Relaxed point defects in Cu2MoS4 (I-42m)

Each is one defect in a periodic cell, named by the atoms that it adds and removes. Nearby atoms may have rearranged, and its site needn't be the most stable one. Unless it was free, the lattice is the bulk crystal's, which may come from another functional.

Mo in place of one Cu atom (Cu15Mo9S32, charge +2, atomic moments summing to 0.9 μB), relaxed in HSE06:
56
Lattice="-10.7349 0 0 0 -10.7349 0 -5.3674 -5.3674 10.0857" pbc="T T T"
Mo -0.009 -8.059 0.006
Cu -8.028 -5.375 0.045
Mo -5.361 -5.38 -0.001
Mo -5.36 -0.004 0.004
Cu -2.688 -10.732 0.065
S -4.118 -9.471 1.322
S -9.458 -9.406 1.284
S -1.275 -6.703 1.297
S -6.613 -6.644 1.312
S -9.474 -4.106 1.303
S -4.075 -4.121 1.275
S -6.645 -1.265 1.278
S -1.242 -1.287 1.299
S -9.311 -12.168 3.734
S -3.96 -12.165 3.744
S -9.317 -6.815 3.74
S -12.165 -3.958 3.734
S -6.787 -3.965 3.745
S -12.173 -9.322 3.756
S -6.787 -9.339 3.776
S -3.964 -6.8 3.766
Cu -2.699 -10.745 5.04
Cu -10.74 -8.064 5.04
Cu -8.053 -5.389 5.028
Cu -2.683 -5.377 5.04
Cu -10.739 -2.694 5.02
Mo -8.056 -2.707 5.032
Cu -5.371 -2.698 5.043
Mo -2.687 -2.691 5.032
Cu -8.061 -10.758 5.054
Mo -8.058 -8.075 5.052
Cu -5.374 -8.065 5.067
Mo -2.693 -8.058 5.058
S -12.153 -12.162 6.318
S -6.796 -12.181 6.34
S -9.33 -9.337 6.338
S -12.153 -6.791 6.336
S -6.804 -6.799 6.348
S -9.329 -3.972 6.312
S -3.944 -3.956 6.337
S -3.952 -9.331 6.354
S -11.973 -14.851 8.762
S -6.642 -14.772 8.791
S -14.823 -12.098 8.802
S -9.485 -12.006 8.767
S -12.015 -9.483 8.807
S -6.607 -9.479 8.762
S -14.838 -6.65 8.773
S -9.433 -6.63 8.825
Cu -8.06 -10.732 10.023
Cu -13.394 -5.385 10.026
Cu -10.734 -13.428 10.081
Mo -16.095 -10.674 10.082
Cu -16.093 -8.063 10.073
Cu -10.728 -8.059 10.079
Mo -16.095 -5.452 10.077

One Mo vacancy (Cu16Mo7S32), relaxed in r2SCAN+rVV10:
55
Lattice="-10.7349 0 0 0 -10.7349 0 -5.3674 -5.3674 10.0857" pbc="T T T"
Cu -2.499 -10.733 0.005
Cu -0.015 -8.244 0.002
Cu -5.372 -8.054 0.001
Cu -8.062 -5.364 -0.001
S -3.997 -9.466 1.226
S -1.275 -6.739 1.224
S -9.478 -3.993 1.227
S -6.746 -1.258 1.223
S -6.652 -6.644 1.296
S -4.091 -4.082 1.291
S -11.454 -11.465 1.474
S -10.011 -10.021 1.465
S -3.961 -12.098 3.708
S -6.77 -9.385 3.726
S -9.369 -6.771 3.714
S -12.082 -3.96 3.722
S -9.284 -12.187 3.817
S -12.179 -9.293 3.804
S -3.982 -6.754 3.765
S -6.751 -3.983 3.781
Cu -5.338 -13.39 5.017
Mo -8.079 -8.085 4.983
Cu -5.387 -8.079 5.017
Cu -8.076 -5.394 5.024
Cu -13.388 -5.345 5.008
Mo -13.384 -2.654 4.98
Mo -8.013 -13.456 5.116
Cu -8.019 -10.764 5.078
Cu -2.716 -10.715 5.062
Cu -10.755 -8.021 5.059
Mo -2.713 -8.022 5.095
Cu -10.706 -2.716 5.08
S -12.122 -12.118 6.311
S -9.353 -9.349 6.309
S -6.808 -6.816 6.281
S -3.919 -3.927 6.275
S -6.713 -12.141 6.373
S -4.007 -9.33 6.364
S -12.138 -6.724 6.358
S -9.327 -4.019 6.377
S -4.659 -6.084 8.652
S -6.111 -4.636 8.652
S -12.104 -14.828 8.845
S -9.46 -12.013 8.787
S -12.026 -9.448 8.782
S -6.638 -9.366 8.846
S -14.837 -12.11 8.86
S -9.366 -6.636 8.855
Mo -10.741 -10.73 10.081
Cu -8.05 -10.731 10.081
Mo -5.372 -10.737 10.081
Cu -10.742 -8.043 10.081
Cu -5.371 -7.862 10.083
Cu -13.612 -5.363 10.074
Mo -10.735 -5.364 10.079

One Mo vacancy (Cu16Mo7S32, charge +2, atomic moments summing to 1.5 μB), relaxed in r2SCAN+rVV10:
55
Lattice="-10.7349 0 0 0 -10.7349 0 -5.3674 -5.3674 10.0857" pbc="T T T"
Cu -8.237 -10.715 0.012
Mo -5.378 -10.726 0.001
Cu -2.529 -10.735 0.009
Cu -8.07 -5.365 0.007
Mo -5.383 -5.36 0.002
Cu -5.383 -2.674 0.005
Cu -0.016 -2.502 0.016
S -4.018 -9.454 1.235
S -1.286 -6.73 1.226
S -9.484 -4.01 1.246
S -6.738 -1.257 1.244
S -6.656 -6.645 1.304
S -4.098 -4.086 1.3
S -11.472 -11.45 1.406
S -10.03 -10.011 1.407
S -3.955 -12.113 3.71
S -6.761 -9.387 3.739
S -9.353 -6.776 3.717
S -12.076 -3.965 3.732
S -9.297 -12.168 3.821
S -12.139 -9.331 3.811
S -3.961 -6.77 3.751
S -6.759 -3.976 3.776
Cu -5.34 -13.398 5.014
Mo -8.062 -8.08 4.991
Cu -5.368 -8.084 5.003
Cu -13.381 -5.359 4.994
Cu -8.07 -5.391 5.023
Mo -13.385 -2.667 4.986
Mo -8.018 -13.448 5.109
Cu -8.015 -10.758 5.087
Cu -2.707 -10.73 5.058
Mo -13.429 -8.037 5.078
Cu -10.739 -8.029 5.055
Cu -10.709 -2.713 5.086
S -12.13 -12.126 6.317
S -9.34 -9.338 6.317
S -3.993 -9.332 6.35
S -6.773 -6.799 6.271
S -12.133 -6.734 6.343
S -3.931 -3.957 6.264
S -6.711 -12.143 6.365
S -9.325 -4.015 6.368
S -4.667 -6.072 8.687
S -6.093 -4.635 8.679
S -12.105 -14.824 8.844
S -14.837 -12.09 8.848
S -9.474 -12.004 8.783
S -12.038 -9.443 8.792
S -6.648 -9.367 8.847
S -9.384 -6.638 8.858
Cu -5.368 -13.586 10.084
Cu -10.751 -13.417 10.081
Cu -8.059 -10.728 10.077
Mo -5.381 -10.733 10.083

One Mo vacancy (Cu16Mo7S32, charge +1, atomic moments summing to 0.7 μB), relaxed in r2SCAN+rVV10:
55
Lattice="-10.7349 0 0 0 -10.7349 0 -5.3674 -5.3674 10.0857" pbc="T T T"
Cu -2.507 -0.002 0.002
S -4.005 -9.464 1.227
S -1.27 -6.735 1.224
S -9.473 -4.009 1.239
S -6.732 -1.263 1.225
S -6.649 -6.647 1.294
S -4.089 -4.088 1.292
S -11.48 -11.435 1.418
S -9.985 -10.062 1.42
S -3.963 -12.102 3.709
S -6.777 -9.396 3.715
S -9.363 -6.775 3.713
S -12.092 -3.965 3.728
S -9.297 -12.195 3.808
S -12.167 -9.301 3.797
S -3.976 -6.756 3.757
S -6.751 -3.986 3.778
Cu -5.345 -13.391 5.018
Mo -8.075 -8.093 4.979
Cu -5.384 -8.092 4.994
Cu -8.071 -5.401 5.024
Cu -13.397 -5.347 5.014
Mo -2.654 -2.656 4.984
Cu -8.034 -10.769 5.065
Cu -2.713 -10.718 5.052
Cu -10.751 -8.026 5.057
Mo -2.708 -8.024 5.084
Cu -10.714 -2.723 5.082
Mo -8.018 -2.725 5.108
S -12.124 -12.118 6.309
S -9.352 -9.352 6.306
S -6.794 -6.825 6.272
S -3.931 -3.93 6.279
S -6.724 -12.138 6.361
S -4.003 -9.331 6.351
S -12.138 -6.728 6.352
S -9.325 -4.025 6.371
S -4.622 -6.045 8.67
S -6.122 -4.669 8.674
S -12.089 -14.826 8.833
S -14.83 -12.094 8.839
S -9.458 -12.013 8.781
S -12.022 -9.449 8.778
S -6.636 -9.374 8.835
S -9.366 -6.641 8.85
Cu -5.371 -13.589 10.073
Cu -10.739 -13.422 10.08
Cu -13.426 -10.733 10.082
Mo -10.739 -10.733 10.078
Cu -8.047 -10.732 10.075
Mo -5.368 -10.736 10.076
Cu -10.736 -8.046 10.079
Cu -5.366 -7.883 10.082
Cu -13.593 -5.365 10.069
Mo -10.732 -5.365 10.075

One Mo vacancy (Cu16Mo7S32, charge +1, atomic moments summing to 0.7 μB), loosely relaxed in HSE06:
55
Lattice="-10.7349 0 0 0 -10.7349 0 -5.3674 -5.3674 10.0857" pbc="T T T"
Cu -2.535 -10.732 0.004
S -1.247 -6.691 1.249
S -4.055 -9.491 1.259
S -6.623 -6.623 1.292
S -9.5 -4.052 1.256
S -4.11 -4.111 1.295
S -6.682 -1.237 1.252
S -11.469 -11.402 1.386
S -9.988 -10.089 1.39
S -3.927 -12.123 3.706
S -6.808 -9.368 3.713
S -9.343 -6.81 3.704
S -12.116 -3.936 3.726
S -9.275 -12.217 3.797
S -12.186 -9.273 3.786
S -3.956 -6.777 3.753
S -6.773 -3.968 3.784
Cu -5.34 -13.387 5.013
Mo -8.078 -8.092 4.987
Cu -5.388 -8.087 4.994
Cu -8.077 -5.409 5.019
Cu -13.399 -5.344 5.014
Mo -13.388 -2.657 4.993
Cu -8.03 -10.775 5.066
Cu -2.71 -10.709 5.055
Cu -10.756 -8.02 5.064
Mo -2.708 -8.02 5.077
Cu -10.707 -2.725 5.082
Mo -8.018 -2.727 5.101
S -12.142 -12.139 6.306
S -9.33 -9.334 6.304
S -6.818 -6.846 6.283
S -3.912 -3.908 6.289
S -6.747 -12.172 6.368
S -3.978 -9.295 6.356
S -12.172 -6.75 6.363
S -9.292 -4.002 6.377
S -4.628 -6.022 8.697
S -6.118 -4.699 8.699
S -12.043 -14.861 8.805
S -14.862 -12.055 8.824
S -9.482 -11.99 8.779
S -11.994 -9.475 8.777
S -6.608 -9.418 8.81
S -9.411 -6.608 8.824
Cu -5.381 -13.569 10.073
Cu -10.74 -13.425 10.076
Cu -13.426 -10.733 10.079
Mo -10.735 -10.733 10.08
Cu -8.046 -10.731 10.074
Mo -5.371 -10.738 10.079
Cu -10.733 -8.044 10.078
Cu -5.368 -7.905 10.079
Cu -13.563 -5.372 10.066
Mo -10.731 -5.365 10.078

One Mo vacancy (Cu16Mo7S32), loosely relaxed in HSE06:
55
Lattice="-10.7349 0 0 0 -10.7349 0 -5.3674 -5.3674 10.0857" pbc="T T T"
Cu -2.518 -10.726 0.007
Cu -0.016 -8.222 0.006
S -4.044 -9.49 1.25
S -9.505 -4.037 1.249
S -6.702 -1.233 1.247
S -1.25 -6.693 1.25
S -6.628 -6.622 1.295
S -4.114 -4.106 1.294
S -11.433 -11.45 1.448
S -10.023 -10.036 1.447
S -3.926 -12.12 3.705
S -6.803 -9.361 3.719
S -9.349 -6.808 3.703
S -12.107 -3.931 3.72
S -9.261 -12.208 3.807
S -12.201 -9.268 3.794
S -3.961 -6.775 3.765
S -6.771 -3.964 3.789
Cu -5.332 -13.385 5.016
Mo -8.081 -8.087 4.988
Cu -5.392 -8.08 5.012
Cu -8.083 -5.403 5.018
Cu -13.388 -5.343 5.009
Mo -13.382 -2.654 4.988
Cu -8.017 -10.769 5.079
Cu -2.716 -10.707 5.065
Cu -10.761 -8.018 5.064
Mo -2.713 -8.02 5.089
Cu -10.7 -2.717 5.08
Mo -8.013 -2.72 5.11
S -12.139 -12.137 6.307
S -9.332 -9.331 6.307
S -6.832 -6.839 6.288
S -3.897 -3.904 6.285
S -6.737 -12.173 6.38
S -3.984 -9.295 6.371
S -12.172 -6.749 6.37
S -9.295 -3.996 6.379
S -4.673 -6.067 8.667
S -6.092 -4.649 8.666
S -12.061 -14.86 8.82
S -14.866 -12.067 8.842
S -9.484 -11.989 8.787
S -12 -9.474 8.781
S -6.61 -9.413 8.819
S -9.406 -6.606 8.841
Mo -10.737 -16.099 10.082
Cu -10.742 -13.424 10.082
Cu -13.43 -10.731 10.084
Mo -10.739 -10.732 10.083
Cu -8.049 -10.729 10.08
Mo -5.374 -10.737 10.083
Cu -10.744 -8.042 10.082
Cu -5.371 -7.885 10.076
Cu -13.59 -5.366 10.072

One Mo vacancy (Cu16Mo7S32, charge -1, atomic moments summing to 0.7 μB), loosely relaxed in HSE06:
55
Lattice="-10.7349 0 0 0 -10.7349 0 -5.3674 -5.3674 10.0857" pbc="T T T"
Cu -2.509 -10.732 0.006
Cu -0.01 -8.231 0.003
S -4.046 -9.484 1.24
S -1.255 -6.694 1.238
S -9.489 -4.033 1.234
S -6.709 -1.249 1.23
S -6.631 -6.625 1.293
S -4.113 -4.107 1.294
S -11.451 -11.464 1.462
S -10.01 -10.02 1.463
S -3.925 -12.127 3.701
S -6.8 -9.362 3.71
S -9.344 -6.809 3.701
S -12.107 -3.939 3.71
S -9.258 -12.214 3.79
S -12.193 -9.277 3.787
S -3.954 -6.785 3.755
S -6.769 -3.968 3.78
Cu -5.332 -13.392 5.013
Mo -8.073 -8.087 4.983
Cu -5.386 -8.087 5.005
Cu -13.383 -5.352 5.003
Cu -8.077 -5.404 5.017
Mo -13.382 -2.665 4.981
Cu -8.015 -10.772 5.065
Cu -2.71 -10.717 5.056
Cu -10.754 -8.026 5.057
Mo -2.704 -8.03 5.08
Cu -10.698 -2.722 5.066
Mo -8.013 -2.723 5.1
S -12.136 -12.148 6.3
S -9.323 -9.335 6.301
S -6.825 -6.843 6.284
S -3.895 -3.913 6.28
S -6.739 -12.175 6.371
S -3.977 -9.305 6.361
S -12.165 -6.759 6.363
S -9.294 -3.997 6.374
S -4.672 -6.066 8.615
S -6.113 -4.626 8.612
S -12.069 -14.853 8.832
S -14.857 -12.069 8.849
S -9.481 -11.992 8.794
S -11.997 -9.478 8.781
S -6.621 -9.402 8.833
S -9.403 -6.619 8.849
Cu -13.605 -16.088 10.077
Cu -10.744 -13.427 10.083
Cu -13.428 -10.733 10.081
Mo -10.738 -10.734 10.084
Cu -8.048 -10.728 10.082
Mo -5.371 -10.734 10.08
Cu -10.742 -8.047 10.08
Cu -5.382 -7.869 10.082
Mo -10.739 -5.369 10.079

One Mo vacancy (Cu16Mo7S32, charge -2), loosely relaxed in HSE06:
55
Lattice="-10.7349 0 0 0 -10.7349 0 -5.3674 -5.3674 10.0857" pbc="T T T"
Cu -8.261 -10.716 0.01
Cu -2.493 -10.726 0.004
Cu -0.012 -8.252 0.002
Cu -5.379 -8.059 0.006
Mo -5.37 -5.366 0.008
Cu -2.678 -5.359 0.003
Mo -0.002 -5.359 0.001
Cu -0.015 -2.475 0.004
Mo -5.379 -0.001 0.003
S -4.042 -9.48 1.238
S -1.258 -6.695 1.237
S -9.476 -4.016 1.221
S -6.719 -1.261 1.225
S -6.634 -6.624 1.3
S -4.111 -4.101 1.299
S -11.477 -11.472 1.508
S -10.002 -9.997 1.507
S -3.933 -12.13 3.713
S -6.8 -9.35 3.713
S -9.339 -6.8 3.712
S -12.117 -3.938 3.714
S -9.263 -12.207 3.779
S -12.188 -9.281 3.784
S -3.951 -6.786 3.755
S -6.773 -3.964 3.784
Cu -5.338 -13.395 5.028
Mo -8.067 -8.078 4.995
Cu -5.382 -8.083 5.013
Cu -13.386 -5.355 5.011
Cu -8.073 -5.397 5.031
Mo -13.39 -2.67 4.994
Cu -8.021 -10.764 5.06
Cu -2.707 -10.72 5.057
Mo -13.433 -8.035 5.076
Cu -10.749 -8.028 5.057
Cu -10.704 -2.716 5.062
Mo -8.021 -2.714 5.099
S -12.139 -12.151 6.308
S -9.319 -9.331 6.309
S -6.818 -6.837 6.301
S -3.899 -3.918 6.297
S -6.749 -12.167 6.374
S -3.972 -9.307 6.36
S -12.161 -6.763 6.362
S -9.301 -3.986 6.376
S -4.66 -6.077 8.572
S -6.132 -4.609 8.585
S -9.48 -11.993 8.806
S -11.992 -9.48 8.786
S -12.086 -14.841 8.86
S -14.853 -12.068 8.861
S -6.631 -9.388 8.856
S -9.407 -6.619 8.86
Cu -13.427 -10.732 10.081
Cu -10.741 -8.045 10.081

One Mo vacancy (Cu16Mo7S32, charge -6), relaxed in HSE06:
55
Lattice="-10.7349 0 0 0 -10.7349 0 -5.3674 -5.3674 10.0857" pbc="T T T"
Cu -2.055 -10.699 0.046
Cu -5.385 -8.061 0.009
Mo -5.371 -5.363 0.003
Cu -2.673 -5.353 0.011
Cu -0.039 -8.68 0.051
S -4.071 -9.505 1.248
S -9.503 -3.988 1.179
S -6.746 -1.235 1.181
S -1.228 -6.665 1.252
S -6.664 -6.63 1.272
S -4.102 -4.07 1.271
S -9.246 -9.245 1.525
S -1.499 -1.495 1.519
S -9.409 -12.064 3.746
S -12.05 -9.418 3.692
S -3.9 -6.839 3.687
S -6.813 -3.921 3.667
S -3.896 -12.254 3.751
S -6.774 -9.265 3.792
S -9.217 -6.833 3.755
S -12.205 -3.966 3.793
Mo -13.342 -8.13 4.949
Mo -8.094 -2.641 4.942
Cu -13.364 -10.803 5.01
Cu -10.669 -8.101 5.012
Cu -10.766 -13.419 5.063
Cu -8.057 -10.703 5.061
Mo -7.976 -8.007 5.147
Cu -5.301 -8.033 5.077
Cu -2.709 -5.436 5.074
Cu -8.003 -5.335 5.054
Mo -13.462 -2.762 5.146
Cu -5.399 -2.726 5.05
S -6.842 -12.214 6.335
S -3.852 -9.326 6.319
S -12.149 -6.882 6.32
S -9.251 -3.891 6.339
S -12.181 -12.203 6.413
S -9.27 -9.288 6.413
S -6.677 -6.706 6.381
S -4.033 -4.057 6.38
S -14.654 -6.82 8.508
S -6.882 -14.587 8.6
S -9.458 -12.013 8.824
S -11.993 -9.476 8.766
S -9.422 -6.588 8.847
S -12.084 -14.851 8.861
S -14.88 -12.051 8.852
S -6.619 -9.393 8.857
Cu -14.214 -16.069 10.041
Cu -5.407 -7.264 10.037
Cu -13.438 -10.71 10.054
Mo -5.373 -10.716 10.078
Cu -10.757 -8.031 10.053
Mo -10.757 -5.363 10.078

One Mo vacancy (Cu16Mo7S32, charge -4), relaxed in HSE06:
55
Lattice="-10.7349 0 0 0 -10.7349 0 -5.3674 -5.3674 10.0857" pbc="T T T"
Mo -5.308 -10.742 0.044
Cu -5.364 -8.064 0.034
Mo -10.735 -5.435 0.045
Cu -2.679 -5.378 0.035
Cu -8.058 -5.443 0.093
Mo -5.369 -5.374 0.07
Cu -5.302 -2.684 0.09
S -9.946 -10.047 1.04
S -0.696 -0.797 1.045
S -3.987 -9.455 1.253
S -1.288 -6.755 1.253
S -6.625 -6.681 1.361
S -9.502 -4.197 1.383
S -4.062 -4.116 1.36
S -6.549 -1.24 1.379
S -9.442 -12.022 3.712
S -12.093 -9.372 3.71
S -4.009 -6.723 3.683
S -6.816 -3.916 3.717
S -4 -12.115 3.804
S -6.807 -9.272 3.798
S -9.335 -6.744 3.792
S -12.204 -3.907 3.782
Mo -8.131 -13.34 4.939
Mo -2.683 -8.041 4.874
Cu -10.795 -13.348 5.045
Cu -5.428 -13.407 5.082
Mo -2.739 -13.398 5.087
Cu -8.116 -10.676 5.053
Cu -2.701 -10.704 5.076
Cu -10.753 -8.031 5.065
Mo -8.059 -7.997 5.09
Cu -5.37 -7.982 5.074
Cu -2.745 -5.353 5.06
Cu -8.06 -5.309 5.077
S -12.288 -6.852 6.346
S -9.302 -3.824 6.346
S -6.917 -12.175 6.356
S -12.205 -12.134 6.39
S -9.331 -9.261 6.39
S -3.859 -9.152 6.366
S -6.793 -6.722 6.373
S -4.007 -3.94 6.368
S -6.912 -14.567 8.368
S -14.175 -7.31 8.719
S -9.491 -11.986 8.825
S -12.05 -14.884 8.898
S -14.84 -12.096 8.871
S -12.034 -9.444 8.93
S -6.592 -9.428 8.899
S -9.381 -6.638 8.871
Cu -7.857 -15.936 9.913
Cu -5.545 -13.619 9.911
Cu -15.889 -7.995 10.037
Cu -13.485 -5.59 10.034

One Mo vacancy (Cu16Mo7S32, charge +2, atomic moments summing to 1.4 μB), loosely relaxed in HSE06:
55
Lattice="-10.7349 0 0 0 -10.7349 0 -5.3674 -5.3674 10.0857" pbc="T T T"
Cu -8.204 -10.714 0.013
Mo -5.377 -10.728 -0.001
Cu -10.735 -8.189 0.004
Cu -8.068 -5.362 0.005
Mo -5.378 -5.361 0.001
Cu -5.379 -2.673 0.004
Cu -0.026 -2.536 0.014
Cu -2.556 -0.006 0.014
S -4.065 -9.484 1.261
S -1.256 -6.68 1.256
S -6.628 -6.618 1.304
S -9.512 -4.055 1.27
S -4.121 -4.111 1.304
S -6.688 -1.229 1.27
S -11.449 -11.431 1.378
S -10.048 -10.029 1.38
S -3.925 -12.136 3.711
S -6.795 -9.356 3.734
S -9.328 -6.808 3.711
S -3.94 -6.793 3.74
S -12.108 -3.936 3.731
S -9.278 -12.188 3.801
S -12.16 -9.307 3.793
S -6.781 -3.953 3.771
Cu -5.338 -13.399 5.016
Mo -8.063 -8.078 5.004
Cu -5.374 -8.074 5.003
Cu -13.389 -5.359 4.998
Cu -8.068 -5.394 5.021
Mo -13.388 -2.669 5
Cu -8.02 -10.76 5.083
Cu -2.705 -10.723 5.061
Mo -13.43 -8.034 5.066
Cu -10.741 -8.03 5.06
Cu -10.706 -2.711 5.083
Mo -8.019 -2.713 5.094
S -12.152 -12.15 6.319
S -9.316 -9.317 6.323
S -6.797 -6.818 6.292
S -3.914 -3.938 6.285
S -6.741 -12.173 6.368
S -3.97 -9.296 6.352
S -12.165 -6.761 6.351
S -9.293 -3.99 6.369
S -4.68 -6.058 8.724
S -6.07 -4.662 8.717
S -12.055 -14.853 8.813
S -14.865 -12.043 8.826
S -9.497 -11.981 8.778
S -12.006 -9.47 8.786
S -6.624 -9.419 8.811
S -9.431 -6.608 8.827
Cu -10.75 -13.419 10.078
Cu -8.058 -10.728 10.076
Mo -5.382 -10.73 10.082

One Mo vacancy (Cu16Mo7S32, charge -3, atomic moments summing to 0.7 μB), relaxed in HSE06:
55
Lattice="-10.7349 0 0 0 -10.7349 0 -5.3674 -5.3674 10.0857" pbc="T T T"
Cu -5.359 -8.073 0.035
Cu -2.67 -5.383 0.036
Mo -5.306 -10.752 0.064
Mo -10.725 -5.437 0.065
Cu -8.044 -5.445 0.072
Mo -5.359 -5.384 0.058
Cu -5.299 -2.698 0.071
S -9.987 -10.059 0.904
S -0.685 -0.757 0.907
S -3.996 -9.453 1.272
S -1.29 -6.746 1.271
S -6.613 -6.679 1.352
S -9.462 -4.204 1.388
S -4.065 -4.128 1.352
S -6.542 -1.28 1.384
S -9.426 -12.038 3.715
S -12.108 -9.357 3.729
S -3.999 -6.732 3.713
S -6.809 -3.922 3.731
S -3.997 -12.115 3.81
S -6.807 -9.267 3.799
S -9.341 -6.745 3.802
S -12.206 -3.911 3.787
Mo -2.686 -8.039 4.924
Cu -10.789 -13.353 5.046
Mo -8.12 -13.349 4.952
Cu -5.422 -13.406 5.088
Mo -2.736 -13.398 5.093
Cu -13.434 -10.706 5.085
Cu -8.111 -10.681 5.052
Cu -10.754 -8.033 5.079
Mo -8.061 -7.999 5.095
Cu -5.374 -7.988 5.086
Cu -2.739 -5.351 5.076
Cu -8.06 -5.313 5.083
S -9.307 -3.83 6.344
S -6.908 -12.167 6.351
S -12.197 -12.138 6.391
S -9.327 -9.269 6.393
S -3.878 -9.177 6.38
S -12.273 -6.84 6.368
S -6.797 -6.728 6.38
S -4.001 -3.934 6.377
S -6.911 -14.567 8.366
S -14.314 -7.166 8.674
S -9.476 -12 8.827
S -12.041 -14.9 8.909
S -14.846 -12.087 8.868
S -12.013 -9.464 8.901
S -6.577 -9.436 8.909
S -9.39 -6.632 8.868
Cu -7.906 -15.891 9.891
Cu -5.588 -13.571 9.891
Cu -15.863 -8.026 10.079
Cu -13.453 -5.613 10.077

Cu in place of one Mo atom (Cu17Mo7S32, charge -1, atomic moments summing to 1.5 μB), loosely relaxed in r2SCAN+rVV10:
56
Lattice="-10.7349 0 0 0 -10.7349 0 -5.3674 -5.3674 10.0857" pbc="T T T"
Cu -2.552 -10.57 0.025
Cu -2.675 -5.334 0.021
Cu -10.573 -2.592 0.047
Mo -5.328 -10.734 0.092
Cu -5.361 -8.053 0.05
Mo -10.729 -5.364 0.086
Cu -8.045 -5.371 0.075
Mo -5.359 -5.364 0.054
Cu -5.312 -2.68 0.055
S -9.984 -10.01 1.064
S -0.71 -0.725 1.14
S -4.034 -9.418 1.347
S -6.639 -6.659 1.345
S -1.328 -6.684 1.298
S -4.062 -4.088 1.348
S -6.628 -1.317 1.344
S -9.434 -4.076 1.373
S -12.151 -9.348 3.75
S -4.002 -12.154 3.788
S -9.363 -12.139 3.784
S -6.804 -9.357 3.765
S -9.371 -6.771 3.761
S -4.004 -6.762 3.767
S -12.171 -3.976 3.782
S -6.799 -3.977 3.805
Cu -2.695 -10.753 5.05
Cu -5.4 -8.062 5.05
Mo -2.711 -8.073 5.032
Cu -10.775 -13.419 5.06
Mo -8.092 -13.427 5.095
Cu -5.402 -13.424 5.094
Mo -2.717 -13.436 5.086
Cu -8.083 -10.741 5.075
Cu -10.764 -8.057 5.054
Mo -8.087 -8.065 5.053
Cu -8.097 -5.382 5.075
Cu -2.706 -5.386 5.074
S -3.99 -9.355 6.327
S -6.802 -6.788 6.347
S -12.164 -12.142 6.37
S -6.803 -12.127 6.373
S -9.376 -9.343 6.356
S -12.178 -6.804 6.357
S -9.406 -3.983 6.351
S -4.017 -4.016 6.369
Cu -4.835 -4.904 8.45
S -6.802 -14.71 8.562
S -14.639 -6.86 8.632
S -9.451 -12.01 8.836
S -12.052 -14.852 8.909
S -14.828 -12.064 8.909
S -12.016 -9.435 8.865
S -6.598 -9.356 8.914
S -9.332 -6.615 8.93
Cu -5.542 -13.478 10.02
Cu -13.436 -5.554 10.07

Cu in place of one Mo atom (Cu17Mo7S32, charge +1, atomic moments summing to 3.2 μB), relaxed in r2SCAN+rVV10:
56
Lattice="-10.7349 0 0 0 -10.7349 0 -5.3674 -5.3674 10.0857" pbc="T T T"
Cu -5.385 -8.047 0.046
Mo -5.354 -10.73 0.062
Mo -10.739 -5.353 0.06
Cu -8.055 -5.377 0.056
Mo -5.37 -5.362 0.067
Cu -2.687 -5.33 0.051
Cu -5.347 -2.681 0.061
S -9.982 -9.966 0.902
S -0.749 -0.736 0.904
S -4.057 -9.415 1.314
S -1.313 -6.644 1.324
S -9.433 -4.06 1.327
S -6.644 -1.294 1.341
S -6.659 -6.655 1.351
S -4.084 -4.077 1.364
S -9.344 -12.139 3.783
S -3.98 -12.137 3.803
S -12.117 -9.367 3.786
S -6.773 -9.358 3.794
S -9.339 -6.778 3.778
S -3.973 -6.77 3.776
S -12.142 -3.965 3.788
S -6.767 -3.978 3.804
Mo -13.421 -13.422 5.091
Cu -10.745 -13.419 5.076
Mo -8.06 -13.424 5.081
Cu -5.372 -13.43 5.098
Cu -13.415 -10.745 5.082
Cu -8.07 -10.742 5.085
Mo -13.414 -8.061 5.054
Cu -10.733 -8.066 5.065
Mo -8.054 -8.063 5.078
Cu -5.368 -8.061 5.066
Cu -13.425 -5.373 5.071
Cu -8.061 -5.38 5.076
S -12.132 -6.772 6.35
S -12.128 -12.132 6.375
S -6.772 -12.133 6.371
S -9.346 -9.341 6.373
S -3.964 -9.334 6.36
S -6.755 -6.767 6.358
S -9.353 -3.983 6.361
S -3.974 -3.991 6.378
S -6.879 -14.568 8.66
S -14.547 -6.895 8.682
Cu -5.298 -5.314 8.658
S -12.062 -14.833 8.879
S -14.835 -12.058 8.885
S -9.455 -12.003 8.852
S -12.016 -9.447 8.851
S -6.641 -9.382 8.88
S -9.389 -6.641 8.892
Cu -7.999 -15.966 10.047
Cu -5.498 -13.436 10.064
Cu -15.976 -7.994 10.061
Cu -13.441 -5.484 10.079

Cu in place of one Mo atom (Cu17Mo7S32, charge +3, atomic moments summing to 1.6 μB), relaxed in r2SCAN+rVV10:
56
Lattice="-10.7349 0 0 0 -10.7349 0 -5.3674 -5.3674 10.0857" pbc="T T T"
Cu -8.058 -5.38 0.035
Cu -5.358 -2.666 0.027
Mo -5.372 -10.717 0.052
Cu -5.388 -8.034 0.054
Mo -10.744 -5.34 0.052
Mo -5.375 -5.347 0.078
Cu -2.692 -5.307 0.069
S -10.002 -9.975 0.783
S -0.749 -0.726 0.876
S -4.069 -9.42 1.313
S -1.31 -6.628 1.33
S -9.424 -4.048 1.304
S -6.674 -1.301 1.301
S -6.666 -6.637 1.356
S -4.101 -4.045 1.365
S -9.352 -12.144 3.81
S -3.958 -12.124 3.838
S -12.089 -9.382 3.84
S -6.762 -9.365 3.813
S -9.341 -6.785 3.808
S -3.965 -6.787 3.78
S -12.139 -3.98 3.816
S -6.763 -3.983 3.803
Mo -13.419 -13.434 5.117
Mo -8.056 -13.433 5.085
Cu -5.369 -13.436 5.082
Cu -13.382 -10.757 5.125
Cu -8.059 -10.753 5.088
Mo -13.405 -8.061 5.068
Cu -10.715 -8.079 5.11
Mo -8.04 -8.064 5.094
Cu -5.352 -8.076 5.077
Cu -13.433 -5.385 5.074
Cu -8.046 -5.385 5.076
Cu -10.739 -2.713 5.094
S -12.113 -12.159 6.401
S -6.764 -12.142 6.366
S -9.32 -9.35 6.391
S -3.955 -9.332 6.382
S -12.132 -6.764 6.361
S -6.74 -6.764 6.362
S -9.338 -3.992 6.373
S -3.993 -4.005 6.376
S -6.913 -14.556 8.646
S -14.566 -6.912 8.646
Cu -5.294 -5.294 8.557
S -12.012 -9.453 8.837
S -12.073 -14.807 8.882
S -14.849 -12.048 8.875
S -9.447 -11.994 8.879
S -6.652 -9.377 8.879
S -9.405 -6.617 8.876
Cu -13.468 -5.505 10.04
Cu -7.995 -15.966 10.053
Cu -5.52 -13.431 10.051
Cu -15.973 -7.981 10.054
